Relaxed point defects in CdBe4Te5 (Pmn21)

Each is one defect in a periodic cell, named by the atoms that it adds and removes. Nearby atoms may have rearranged, and its site needn't be the most stable one. Unless it was free, the lattice is the bulk crystal's, which may come from another functional.

One interstitial H atom (Be32Cd8HTe40, charge +1), relaxed in HSE06:
81
Lattice="-8.1917 0 5.7857 8.1917 0 5.7857 0 20.9174 0" pbc="T T T"
Te -0.097 19.548 0.821
Te -0.007 7.51 1.347
Te -0.005 11.451 1.342
Te -0.007 15.411 1.347
Te -0.015 3.663 1.402
Be -2.06 3.596 2.749
Be 2.046 3.61 2.727
Be 2.047 15.35 2.738
Be -2.054 7.494 2.769
Be 2.041 7.495 2.768
Be -2.052 11.435 2.765
Be 2.045 11.433 2.763
Be -2.049 15.36 2.757
Cd -2.004 19.7 2.98
Cd 2.312 19.722 3.163
Te -2.057 1.416 3.879
Te 1.986 1.439 3.891
Te -2.054 9.466 4.237
Te 2.042 9.466 4.238
Te -2.05 13.41 4.238
Te 2.045 13.411 4.236
Te -2.06 5.517 4.255
Te 2.036 5.515 4.254
Te 2.038 17.234 4.312
Te -2.046 17.26 4.309
Be -4.112 5.561 5.645
Be -4.117 17.33 5.649
Be 4.117 17.319 5.649
Cd -4.135 1.274 5.718
Cd 4.08 1.276 5.727
Be -0.011 5.553 5.653
Be 4.088 5.554 5.652
Be -4.101 9.476 5.661
Be -0.006 9.474 5.661
Be 4.091 9.474 5.662
Be -4.102 13.414 5.654
Be -0.002 13.418 5.66
Be 4.096 13.418 5.661
Be -0.011 17.328 5.671
Cd -0.05 1.27 5.779
Te 0.043 19.524 6.737
Te 4.258 19.524 6.73
Te -4.128 19.532 6.759
H -6.58 19.625 6.758
Te -4.104 7.506 7.132
Te -0.008 7.504 7.132
Te 4.088 7.504 7.134
Te -4.1 11.45 7.127
Te -0.004 11.449 7.125
Te 4.09 11.45 7.127
Te -4.106 15.393 7.132
Te 0.001 15.391 7.149
Te 4.099 15.398 7.148
Te -4.11 3.66 7.172
Te -0.007 3.665 7.202
Te 4.088 3.654 7.189
Be -2.066 3.597 8.525
Be 2.046 3.577 8.545
Be -2.056 15.331 8.524
Be 2.051 15.356 8.547
Cd 2.139 19.662 8.543
Be -2.056 7.49 8.554
Be 2.04 7.491 8.554
Be -2.051 11.429 8.551
Be 2.043 11.432 8.551
Cd -2.001 19.658 8.591
Te -2.12 1.39 9.58
Te 2.045 1.367 9.611
Te -2.061 5.514 10.039
Te 2.033 5.514 10.037
Te -2.054 9.462 10.022
Te 2.042 9.463 10.022
Te -2.052 13.401 10.023
Te 2.043 13.406 10.023
Te -2.069 17.241 10.027
Te 2.049 17.284 10.05
Cd -0.058 1.382 11.388
Be -0.012 5.563 11.436
Be -0.005 9.478 11.444
Be -0.004 13.417 11.446
Be -0.026 17.284 11.356

One interstitial H atom (Be32Cd8HTe40, atomic moments summing to 0.5 μB), relaxed in HSE06:
81
Lattice="-8.1917 0 5.7857 8.1917 0 5.7857 0 20.9174 0" pbc="T T T"
Te -0.053 19.495 0.957
H 1.636 19.511 1.233
Te -0.012 7.516 1.347
Te -0.01 11.45 1.345
Te -0.009 15.393 1.342
Te -0.01 3.647 1.364
Be -2.047 3.602 2.725
Be 2.035 3.613 2.744
Be -2.059 7.493 2.771
Be 2.037 7.496 2.772
Be -2.058 11.43 2.77
Be 2.039 11.432 2.772
Be -2.043 15.344 2.754
Be 2.036 15.352 2.754
Cd -2.133 19.701 2.985
Cd 3.126 19.733 3.503
Te 1.936 1.406 3.756
Te -2.046 1.448 3.861
Te -2.062 5.523 4.248
Te -2.057 9.464 4.238
Te 2.037 9.465 4.237
Te -2.056 13.394 4.238
Te 2.039 13.396 4.235
Te 2.033 5.533 4.254
Te -2.038 17.232 4.286
Te 2.013 17.238 4.278
Cd 4.005 1.37 5.632
Be -0.014 5.555 5.65
Be -4.118 17.306 5.591
Be 4.079 17.291 5.627
Cd -0.004 1.209 5.741
Cd -4.143 1.357 5.661
Be -4.112 5.568 5.651
Be 4.082 5.569 5.656
Be -4.106 9.486 5.662
Be -0.009 9.479 5.665
Be 4.085 9.486 5.663
Be -4.107 13.426 5.662
Be -0.007 13.421 5.659
Be 4.086 13.423 5.664
Be -0.005 17.345 5.655
Te -4.209 19.562 6.513
Te 4.212 19.566 6.647
Te -0.008 19.508 6.813
Te -4.107 7.525 7.13
Te -0.012 7.512 7.133
Te 4.085 7.525 7.132
Te -0.01 11.449 7.13
Te -4.107 11.454 7.129
Te 4.085 11.452 7.131
Te -4.111 15.4 7.138
Te -0.011 15.387 7.139
Te -0.012 3.645 7.154
Te -4.109 3.684 7.184
Te 4.076 3.678 7.185
Te 4.09 15.386 7.157
Be -2.047 3.603 8.526
Be 2.019 3.592 8.526
Be -2.055 15.334 8.535
Be 2.027 15.34 8.54
Cd -2.187 19.669 8.543
Be -2.059 7.494 8.557
Be 2.036 7.49 8.557
Be -2.058 11.427 8.555
Be 2.038 11.428 8.556
Cd 2.18 19.666 8.563
Te -2.086 1.428 9.594
Te 2.004 1.4 9.592
Te -2.063 5.53 10.037
Te 2.029 5.522 10.037
Te -2.059 9.463 10.023
Te 2.036 9.462 10.024
Te -2.062 13.387 10.021
Te 2.037 13.39 10.023
Te -2.069 17.233 10.03
Te 2.022 17.256 10.029
Be -0.016 5.56 11.436
Be -0.011 13.418 11.443
Be -0.036 17.307 11.368
Cd -0.048 1.253 11.451
Be -0.011 9.481 11.45

One interstitial H atom (Be32Cd8HTe40, charge -1), relaxed in HSE06:
81
Lattice="-8.1917 0 5.7857 8.1917 0 5.7857 0 20.9174 0" pbc="T T T"
Cd -0.002 1.257 0.081
Te 0.001 19.549 0.837
Te 0.001 7.508 1.397
Te 0 11.463 1.392
Te 0.001 3.672 1.456
Te 0 15.423 1.53
Be -2.05 3.576 2.802
Be 2.055 3.576 2.802
Be -2.042 7.488 2.828
Be 2.046 7.488 2.827
Be -1.989 11.419 2.801
Be 1.992 11.42 2.8
Be -2.075 15.391 2.82
Be 2.079 15.391 2.819
Cd -1.939 19.708 2.764
Cd 1.938 19.707 2.765
Te -2.064 1.401 3.888
Te 2.064 1.4 3.886
Te -2.051 5.513 4.31
Te 2.054 5.514 4.309
Te -2.053 9.457 4.293
Te 2.054 9.458 4.293
Te -2.052 13.41 4.275
Te 2.052 13.411 4.276
Te -2.049 17.331 4.296
Te 2.051 17.33 4.298
Be -4.094 17.395 5.645
Be 0.001 17.362 5.647
Be 4.096 17.395 5.645
Cd -4.115 1.23 5.737
Cd 4.113 1.23 5.738
Cd 0 1.259 5.725
Be -4.098 5.548 5.713
Be 4.103 5.548 5.712
Be 0.002 5.55 5.709
Be -4.099 9.484 5.706
Be 0.002 9.483 5.706
Be 4.103 9.485 5.705
Be -4.097 13.425 5.681
Be 4.1 13.425 5.681
Be 0.001 13.451 5.689
Te -4.095 19.546 6.802
Te 4.094 19.546 6.802
Te 0 19.551 6.755
Te -4.139 15.429 7.11
Te 4.141 15.429 7.109
Te -4.098 3.631 7.213
Te 0.001 3.641 7.215
Te 4.101 3.631 7.214
Te -4.1 7.514 7.184
Te 0.001 7.515 7.184
Te 4.102 7.515 7.184
Te -4.118 11.453 7.167
Te 0.001 11.461 7.16
Te 4.12 11.453 7.167
Te 0 15.431 7.153
Be -2.134 15.399 8.498
Be 2.137 15.399 8.496
Be -2.051 3.575 8.571
Be 2.054 3.575 8.571
Be -2.047 7.499 8.614
Be 2.052 7.499 8.613
Be -2.056 11.437 8.576
Be 2.06 11.438 8.576
Cd -2.025 19.735 8.64
Cd 2.023 19.735 8.641
Te -2.008 1.427 9.695
Te 2.006 1.428 9.697
Te -2.116 13.437 9.977
Te 2.117 13.438 9.977
Te -2.103 17.301 10.026
Te 2.106 17.3 10.024
Te -2.046 5.514 10.085
Te 2.048 5.514 10.084
Te -2.039 9.475 10.071
Te 2.042 9.475 10.07
H 0.002 15.343 10.157
Be 0.001 14.172 11.005
Be 0.002 16.53 10.974
Be 0.002 5.556 11.498
Be 0.002 9.513 11.549
